Relaxed structures: amorphous Si69Y12Ca10Na9 oxide

A learned potential made each cell by melting and quenching, and DFT then relaxed it at 0 K.

A cell of the glass, with its volume free (Ca4Na3O65Si26Y5), relaxed in r2SCAN+rVV10:
103
Lattice="11.2342 0 0 0 11.2342 0 0 0 11.2342" pbc="T T T"
O 4.121 8.572 0.05
O 4.202 2.248 0.255
Si 0.933 6.775 0.272
O 7.155 7.799 0.311
Si 11.023 0.474 0.745
Si 4.578 3.8 0.707
O 11.058 7.899 0.688
O 6.182 4.127 0.84
O 0.291 5.38 0.85
Si 10.002 4.82 0.886
O 2.261 7.113 1.129
O 10.297 10.291 1.071
O 9.764 1.477 1.185
O 8.77 5.889 1.23
O 7.693 10.968 1.182
Si 3.441 8.172 1.472
Si 7.918 7.235 1.594
Si 10.395 8.884 1.762
O 0.882 0.86 1.921
Si 8.431 0.914 2.002
O 7.551 2.251 2.089
O 2.939 9.546 2.101
O 4.044 3.641 2.259
O 9.857 3.958 2.255
O 8.969 8.291 2.251
O 4.492 7.443 2.45
O 6.827 6.584 2.596
Y 7.597 4.389 2.796
O 0.115 9.197 3.083
Y 0.185 2.735 3.169
O 8.929 0.253 3.406
Y 2.221 10.938 3.402
Si 3.997 4.302 3.69
O 2.628 5.149 3.749
Si 5.469 6.983 3.654
O 5.355 5.233 3.942
O 0.499 6.699 3.855
O 1.857 1.869 4.278
Si 0.494 8.234 4.324
O 8.5 5.218 4.534
O 6.473 8.048 4.451
Si 1.365 5.575 4.671
O 2.016 8.735 4.728
O 3.814 0.419 4.823
O 10.21 2.078 4.825
Si 9.125 0.885 4.878
O 4.035 3.233 4.937
O 0.481 4.281 4.913
O 4.269 7.115 4.976
Si 3.16 1.831 5.249
O 7.703 1.548 5.302
O 10.744 8.491 5.552
Si 2.976 7.745 5.706
O 9.684 10.984 5.897
O 1.968 6.422 5.962
Si 6.916 8.092 6.002
Si 8.225 5.336 6.091
O 8.305 8.845 6.256
O 7.226 4.025 6.401
Ca 5.061 5.204 6.512
O 7.117 6.517 6.466
Si 9.784 9.455 6.455
Si 7.514 2.424 6.674
Y 10.684 3.383 6.709
O 2.83 1.771 6.849
O 5.78 8.797 6.891
O 9.557 5.334 7.001
O 3.299 8.579 7.005
Na 4.727 11.044 6.95
O 6.09 1.897 7.21
O 8.868 2.27 7.518
O 0.372 1.525 7.707
O 1.339 3.877 7.804
O 10.366 9.442 7.939
Si 1.754 2.314 7.993
O 4.269 3.787 7.982
O 4.361 6.62 8.128
Si 4.75 8.213 8.089
Si 5.356 2.717 8.452
Ca 10.45 6.998 8.49
Ca 9.842 0.458 8.753
O 4.172 9.569 8.908
O 4.733 1.361 9.131
Ca 2.763 5.236 9.089
O 6.066 8.009 9.244
Na 1.432 10.24 9.192
O 6.467 3.494 9.309
O 8.573 7.08 9.421
O 2.314 2.082 9.514
O 1.072 6.719 9.907
Na 5.767 5.753 10.009
Si 7.507 8.106 9.952
O 8.087 9.651 10.009
O 7.913 0.948 10.094
Si 3.584 1.416 10.269
O 0.117 0.467 10.438
Si 4.387 9.927 10.468
O 3.244 11.106 10.696
O 9.557 4.07 10.789
O 5.779 10.621 10.812
Si 7.369 10.861 10.825
Y 7.739 2.95 10.907
O 3.854 4.833 10.984

A cell of the glass, with its volume free (Ca4Na4O64Si26Y4), relaxed in r2SCAN+rVV10:
102
Lattice="11.1381 0 0 0 11.1381 0 0 0 11.1381" pbc="T T T"
O 0.467 4.63 0.121
O 2.116 7.586 0.177
O 2.495 2.803 0.255
O 10.962 2.153 0.595
Si 7.806 7.26 0.712
Si 1.064 3.233 0.807
Si 3.534 8.254 0.777
O 5.823 0.695 0.867
O 8.357 1.421 0.961
Ca 11.041 7.345 0.969
Y 3.712 0.967 1.295
Si 5.274 5.857 1.395
Si 9.582 2.302 1.524
O 6.891 6.212 1.647
O 0.315 9.49 1.649
O 9.205 3.832 1.708
O 4.335 7.164 1.703
O 3.03 9.454 1.73
O 8.881 7.761 1.815
Si 6.992 1.135 1.889
O 1.852 0.471 2.33
O 1.192 3.61 2.372
O 4.944 4.715 2.449
Si 1.631 10.024 2.421
O 6.593 2.594 2.566
Ca 9.262 10.027 2.595
O 10.93 5.933 2.749
Y 8.769 5.474 2.901
O 7.431 0.075 3.007
O 9.978 1.587 2.958
O 4.015 2.357 3.054
Si 5.279 3.328 3.251
Si 0.573 4.677 3.392
O 4.659 10.835 3.72
O 1.665 9.588 3.995
O 6.421 8.543 4.117
O 10.558 3.848 4.258
O 1.802 5.174 4.329
Si 10.476 2.173 4.402
O 10.209 9.383 4.484
Si 5.22 9.636 4.544
Ca 2.809 1.077 4.555
O 5.776 3.678 4.74
O 7.618 6.026 4.667
Na 6.354 1.22 4.91
O 0.608 1.422 4.941
O 4.007 8.603 4.992
Si 0.517 8.99 4.985
Si 6.986 7.411 5.14
O 0.745 7.406 5.204
O 9.217 1.885 5.467
Si 1.597 6.128 5.617
Na 10.117 11.02 5.947
O 5.665 6.838 6.042
O 4.399 1.635 6.136
O 5.808 10.159 6.065
Si 4.198 7.581 6.197
O 8.019 8.068 6.183
O 3.03 6.516 6.268
Y 6.468 4.608 6.518
O 0.822 9.644 6.469
O 0.769 5.286 6.71
O 2.312 3.087 6.752
Si 9.261 2.432 7.042
Si 3.871 2.677 7.18
O 10.775 2.986 7.185
O 8.057 3.428 7.205
Si 0.991 3.797 7.307
O 4.662 4.036 7.603
O 4.424 8.458 7.582
Si 5.5 9.736 7.59
O 9.183 9.881 7.627
Si 8.296 8.555 7.681
O 2.636 10.915 7.819
Si 1.327 9.982 7.956
O 9.201 1.183 8.083
O 6.797 8.971 8.284
O 9.071 7.454 8.557
O 5.074 10.863 8.65
O 3.718 2.002 8.713
O 7.13 5.788 8.671
O 0.182 10.855 8.719
O 1.712 8.675 8.824
Si 9.66 10.933 8.823
O 1.217 4.081 8.916
Si 3.583 0.395 9.007
O 9.798 4.914 9.106
O 3.211 6.389 9.189
Si 8.608 6.042 9.261
Y 5.397 7.144 9.514
Si 0.154 5.023 9.723
O 0.539 6.599 9.671
Si 2.021 7.332 9.668
Ca 3.594 4.129 9.829
O 9.175 10.57 10.257
O 3.03 0.15 10.462
Na 6.828 10.39 10.548
O 4.322 8.655 10.602
O 8.755 6.3 10.888
O 6.882 8.122 10.925
Na 0.558 0.043 11.047
O 5.1 5.462 10.981

A cell of the glass, with its volume free (Ca3Na3O64Si26Y5), relaxed in r2SCAN+rVV10:
101
Lattice="11.2241 0 0 0 11.2241 0 0 0 11.2241" pbc="T T T"
Si 6.901 1.815 0.24
Y 9.768 2.753 0.17
O 2.46 9.416 0.331
Ca 4.239 3.53 0.484
O 5.837 0.693 0.611
O 3.148 1.374 0.63
O 1.85 6.105 0.689
O 8.305 8.242 0.789
O 0.306 3.948 0.868
O 4.959 9.108 1.003
Si 10.881 10.859 1.328
O 7.828 2.45 1.403
O 4.394 5.692 1.37
O 9.943 0.94 1.475
Si 3.479 9.207 1.581
O 1.069 0.113 1.924
Si 2.985 6.231 1.875
Si 2.549 0.724 1.973
Si 9.385 8.244 2.019
O 10.298 6.965 2.091
O 10.189 9.657 2.139
Na 6.123 7.399 2.283
O 3.058 7.839 2.355
O 3.422 10.602 2.454
Na 5.789 10.759 2.576
Ca 0.127 5.253 2.834
O 2.586 1.837 3.167
O 9.566 3.704 3.225
O 2.349 5.59 3.197
O 8.296 8.382 3.287
Y 8.733 1.621 3.354
O 6.656 1.118 3.977
O 8.404 5.972 4.091
Si 8.955 4.512 4.47
O 4.981 7.871 4.547
Si 8.538 7.506 4.63
O 1.146 8.296 4.644
Y 2.892 7.186 4.729
O 10.165 0.877 4.799
Si 2.66 1.487 4.758
O 4.15 0.903 4.995
Si 5.638 1.564 5.134
O 1.576 0.369 5.169
O 7.762 3.68 5.153
O 5.321 3.16 5.279
O 9.935 7.684 5.336
O 10.21 4.686 5.505
O 5.913 5.658 5.466
O 2.345 2.813 5.626
Si 5.881 7.263 5.727
O 7.392 7.836 5.704
Si 0.052 0.243 5.751
Si 0.072 8.397 5.805
O 2.416 5.53 5.942
Si 6.384 4.189 5.95
O 10.996 9.937 6.19
O 6.2 1.141 6.605
Si 2.169 4.12 6.553
O 4.885 10.171 6.995
Si 10.352 4.248 7.061
O 0.499 7.53 7.142
O 0.158 1.026 7.23
O 5.291 7.556 7.221
O 2.879 8.429 7.224
O 0.708 3.958 7.308
O 9.54 2.88 7.403
O 6.625 4.19 7.515
Si 5.36 0.337 7.712
Si 4.4 8.823 7.754
O 3.154 3.878 7.866
O 9.745 5.435 7.971
Si 10.136 1.562 8.161
Si 1.733 7.701 8.157
O 9.026 0.377 8.253
O 4.185 1.031 8.562
Ca 1.951 1.766 8.741
O 2.434 6.341 8.735
O 6.406 11.159 8.922
Si 3.176 4.958 9.088
O 4.389 9.044 9.325
O 1.211 8.541 9.426
Si 7.964 11.116 9.376
Y 6.752 4.873 9.484
O 10.797 2.014 9.567
Si 9.848 5.756 9.567
O 2.111 11.039 9.658
O 4.585 5.151 9.777
O 9.501 7.307 9.817
O 8.187 9.594 9.84
O 0.163 5.546 9.977
O 6.945 7.06 10.068
O 2.295 4.108 10.263
O 8.906 4.656 10.322
Si 8.167 8.049 10.399
Si 1.374 9.832 10.377
O 8.085 1.114 10.484
Y 4.316 10.95 10.48
O 6.201 3.077 10.705
Na 4.801 7.327 10.658
O 11.178 10.273 11.046
Si 1.102 4.919 11.099

A cell of the glass, with its volume free (Ca4Na4O64Si26Y4), relaxed in r2SCAN+rVV10:
102
Lattice="11.4108 0 0 0 11.4108 0 0 0 11.4108" pbc="T T T"
O 6.271 2.88 0.041
O 6.919 0.355 0.278
Si 10.643 10.946 0.383
O 6.509 9.339 0.502
O 3.984 9.812 0.589
O 10.463 1.135 0.665
O 10.594 3.782 0.789
O 3.95 5.321 0.847
O 9.121 10.376 0.815
O 8.806 7.485 0.87
O 0.453 10.239 1.163
Si 10.486 2.405 1.658
Na 7.741 3.835 1.671
Y 5.229 10.922 2.169
O 2.015 4.48 2.297
Si 3.489 5.108 2.392
Si 8.705 6.998 2.428
O 0.51 2.26 2.45
O 9.241 2.49 2.628
O 10.03 6.059 2.655
O 7.368 6.167 2.814
O 4.501 1.387 2.933
Na 9.063 0.311 3.041
O 4.493 4.07 3.238
O 3.697 6.499 3.162
O 7.136 10.531 3.216
Si 1.268 3.405 3.263
O 8.807 8.365 3.315
O 4.224 9.688 3.749
Si 4.049 2.562 3.895
Si 11.029 5.836 3.91
O 0.844 6.834 3.954
O 0.133 4.263 4.063
Si 7.78 9.343 4.09
O 2.436 2.731 4.161
Y 5.739 6.238 4.213
Y 2.445 8.128 4.24
O 6.481 8.411 4.51
Na 9.713 2.809 4.816
Si 5.066 9.133 5.033
O 9.814 0.655 5.162
O 10.031 5.977 5.183
O 4.679 2.445 5.388
O 4.323 7.705 5.395
O 8.441 9.814 5.481
O 6.349 5.035 5.86
Si 9.516 10.888 6.16
O 1.897 8.665 6.3
O 5.144 10.024 6.334
Si 10.131 6.108 6.768
O 6.58 1.425 6.877
Si 5.086 2.075 6.892
O 10.646 10.104 6.956
O 10.569 4.649 7.336
Si 5.718 4.917 7.297
O 8.676 6.532 7.253
O 11.159 7.226 7.275
O 9.001 2.58 7.441
O 4.329 5.787 7.38
O 8.559 0.002 7.501
Si 1.123 8.047 7.565
O 4.018 1.149 7.674
Ca 4.186 8.343 7.651
Si 7.906 1.438 7.827
O 5.275 3.434 7.793
O 6.532 7.968 7.758
O 2.23 4.23 7.962
O 2.218 6.911 8.097
Ca 6.574 10.19 8.077
Si 10.235 3.323 8.182
Na 0.735 11.288 8.155
O 0.253 2.483 8.274
Si 3.028 5.571 8.327
Si 7.519 6.878 8.312
O 6.668 5.46 8.538
O 0.914 8.927 8.876
Ca 9.963 9.276 8.916
Si 1.508 3.247 9.045
Si 3.555 0.958 9.258
O 7.398 1.546 9.353
O 4.99 9.404 9.538
O 2.633 11.108 9.479
O 2.628 2.273 9.628
O 9.792 3.649 9.689
O 8.335 7.274 9.678
O 3.609 5.578 9.847
O 8.003 10.074 9.831
O 4.934 1.01 10.11
O 0.876 4.197 10.201
O 11 10.704 10.242
Si 6.385 1.53 10.663
Ca 5.851 4.833 10.695
O 10.358 5.99 10.736
Si 10.765 4.426 10.757
Y 1.742 9.622 10.888
Si 8.798 6.451 11.036
Si 5.086 9.023 11.084
Si 3.514 6.54 11.209
O 4.936 7.367 11.178
O 7.851 5.232 11.331
O 2.261 7.464 11.35
Si 7.734 10.329 11.366

A cell of the glass, with its volume free (Ca4Na3O65Si26Y5), relaxed in r2SCAN+rVV10:
103
Lattice="11.3346 0 0 0 11.3346 0 0 0 11.3346" pbc="T T T"
Si 5.495 5.672 0.016
O 0.639 7.965 0.035
O 5.365 2.072 0.056
Si 1.789 11.076 0.296
O 9.061 10.142 0.423
Si 7.414 10.333 0.432
O 9.807 1.374 0.58
O 0.227 3.403 0.596
O 8.897 3.706 0.7
O 6.504 4.774 0.902
O 4.577 6.675 0.878
Na 9.793 7.96 0.982
Na 4.694 9.366 1.017
O 3.251 3.181 1.117
O 2.36 9.734 1.054
Si 10.225 2.833 1.245
O 1.86 0.983 1.309
Si 1.344 8.501 1.389
Si 7.67 4.019 1.753
O 6.835 10.549 1.89
Y 1.185 4.925 2.031
O 2.178 7.27 1.99
Si 2.782 2.005 2.179
O 10.581 6.04 2.199
Si 3.782 6.874 2.324
O 0.151 8.971 2.354
O 7.297 2.763 2.667
O 3.979 1.144 2.827
O 10.313 2.879 2.821
O 8.092 5.207 2.829
O 3.435 5.422 2.921
O 4.471 8.13 2.984
O 10.257 11.224 3.059
O 1.907 2.799 3.269
Si 9.405 6.089 3.281
Y 8.016 0.589 3.409
O 8.802 7.596 3.508
Si 11.177 10.009 3.586
Y 0.06 1.574 4.199
Ca 5.739 9.535 4.195
O 1.149 10.671 4.249
Si 4.718 1.443 4.287
O 6.024 0.538 4.361
O 4.88 3.034 4.446
O 7.967 9.9 4.413
O 1.036 5.005 4.495
Ca 6.801 4.194 4.662
O 9.77 5.554 4.76
Si 8.917 8.683 4.763
O 10.501 9.115 4.781
Y 3.246 4.462 4.903
O 9.259 1.393 5.061
O 3.673 0.957 5.47
Si 11.086 4.898 5.452
O 5.036 5.572 5.456
O 10.667 3.34 5.766
O 5.546 8.262 5.896
O 1.202 1.295 6.064
Si 9.28 2.495 6.239
O 8.611 8.01 6.197
O 7.998 3.425 6.375
Si 2.671 1.741 6.524
Si 5.333 6.812 6.452
Y 1.527 10.364 6.469
O 2.931 3.283 6.744
O 11.331 5.666 6.853
O 6.78 6.288 7.145
Si 8.01 7.302 7.499
O 9.662 1.724 7.631
O 2.798 9.058 7.574
O 11.187 10.74 7.622
O 4.194 6.763 7.654
O 2.839 0.748 7.852
Na 6.476 4.138 7.965
O 9.144 6.415 8.206
Si 10.614 5.761 8.313
Si 10.711 0.693 8.417
Si 3.594 8.041 8.496
O 7.46 8.333 8.641
O 10.511 4.35 9.035
O 5.055 0.659 9.247
O 0.38 1.629 9.237
O 0.24 6.754 9.156
Si 3.463 0.902 9.317
O 4.886 8.685 9.32
O 7.019 2.531 9.392
O 9.65 0.193 9.617
Ca 9.166 2.749 9.716
O 2.689 7.476 9.729
Si 6.333 8.146 9.78
O 3.239 2.44 9.908
Ca 1.126 3.585 9.856
Si 6.216 1.398 10.141
O 6.281 6.568 10.245
Si 1.33 6.864 10.339
O 2.765 11.221 10.361
O 4.576 4.561 10.577
O 7.143 0.247 10.78
Si 4.16 3.099 11.114
O 1.596 5.509 11.145
O 6.751 8.98 11.123
Si 10.064 11.293 11.153
O 0.246 10.771 11.307

A cell of the glass, with its volume free (Ca4Na4O64Si26Y4), relaxed in r2SCAN+rVV10:
102
Lattice="11.192 0 0 0 11.192 0 0 0 11.192" pbc="T T T"
O 6.723 6.747 0.085
Si 4.015 9.675 0.165
O 4.242 5.657 0.458
O 4.134 2.808 0.636
O 10.23 5.203 0.61
O 1.724 5.368 0.566
Si 5.244 6.936 0.668
O 0.201 7.578 0.793
O 5.317 10.408 0.835
O 6.596 3.874 0.91
Si 0.296 5.959 1.177
O 2.762 9.841 1.195
Y 8.996 3.603 1.276
Si 5.455 2.959 1.586
O 6.176 1.512 1.754
O 10.513 2.271 1.79
O 1.561 0.909 1.917
Na 8 7.712 2.009
Si 5.503 0.113 2.184
O 5.583 7.27 2.228
Si 2.563 10.939 2.394
O 4.007 0.405 2.742
Si 0.463 1.777 2.742
Ca 2.749 4.968 2.806
O 0.59 5.943 2.767
O 3.047 7.343 2.751
O 4.787 3.382 3.076
Y 1.054 8.235 3.119
O 6.434 10.658 3.309
O 9.13 4.328 3.417
Si 4.478 7.529 3.428
O 9.955 8.044 3.393
O 1.353 3.013 3.464
O 2.006 10.139 3.657
O 11.135 0.918 4.014
O 6.996 2.791 4.183
O 7.487 8.542 4.252
O 4.863 8.853 4.26
O 4.603 6.226 4.402
Si 7.991 4.03 4.481
O 7.143 5.43 4.512
Si 5.392 2.834 4.572
Si 9.09 8.708 4.594
Si 6.292 9.641 4.59
Ca 10.345 5.939 4.715
O 9.306 10.315 4.744
Si 1.364 3.286 5.103
O 2.021 4.818 5.09
O 1.344 7.392 5.115
Si 10.497 0.105 5.272
O 4.861 1.547 5.294
Si 5.769 5.625 5.346
O 11.019 3.549 5.585
Ca 2.612 0.084 5.727
O 5.222 4.108 5.659
O 9.463 7.884 5.928
O 2.149 2.284 6.004
O 8.583 3.784 5.99
O 0.428 10.433 6.007
O 9.743 1.277 6.149
Si 1.705 6.129 6.077
O 6.368 10.227 6.058
Si 9.842 2.853 6.469
O 6.151 6.581 6.565
O 0.329 5.962 6.886
O 3.022 6.169 7.052
Y 0.07 8.415 7.232
Ca 5.712 0.847 7.335
Na 3.621 3.759 7.411
Na 7.988 9.219 7.368
O 3.501 0.329 7.739
O 2.165 8.56 7.74
O 10.006 3.025 8.077
Si 5.878 6.795 8.156
Si 3.099 7.39 8.204
O 9.946 9.843 8.24
O 4.651 7.832 8.29
O 7.624 1.912 8.397
O 5.578 5.383 8.831
O 7.16 7.619 8.817
Na 10.499 5.239 8.924
O 1.119 10.918 8.945
Si 2.689 0.107 9.091
Si 9.075 2.072 9.11
O 4.99 2.502 9.269
O 10.989 7.441 9.297
Si 10.75 10.664 9.351
O 9.989 0.859 9.605
O 2.69 6.665 9.621
Y 6.789 3.775 9.702
O 8.328 5.437 9.654
O 2.976 4.066 9.866
O 3.57 10.205 9.932
O 2.671 1.451 10.05
Si 7.881 6.881 10.111
Si 3.723 2.641 10.245
O 8.731 2.907 10.441
Si 10.559 8.155 10.644
Si 2.921 5.479 10.655
O 10.769 9.766 10.735
O 8.941 7.846 10.903
O 4.46 8.148 11.178
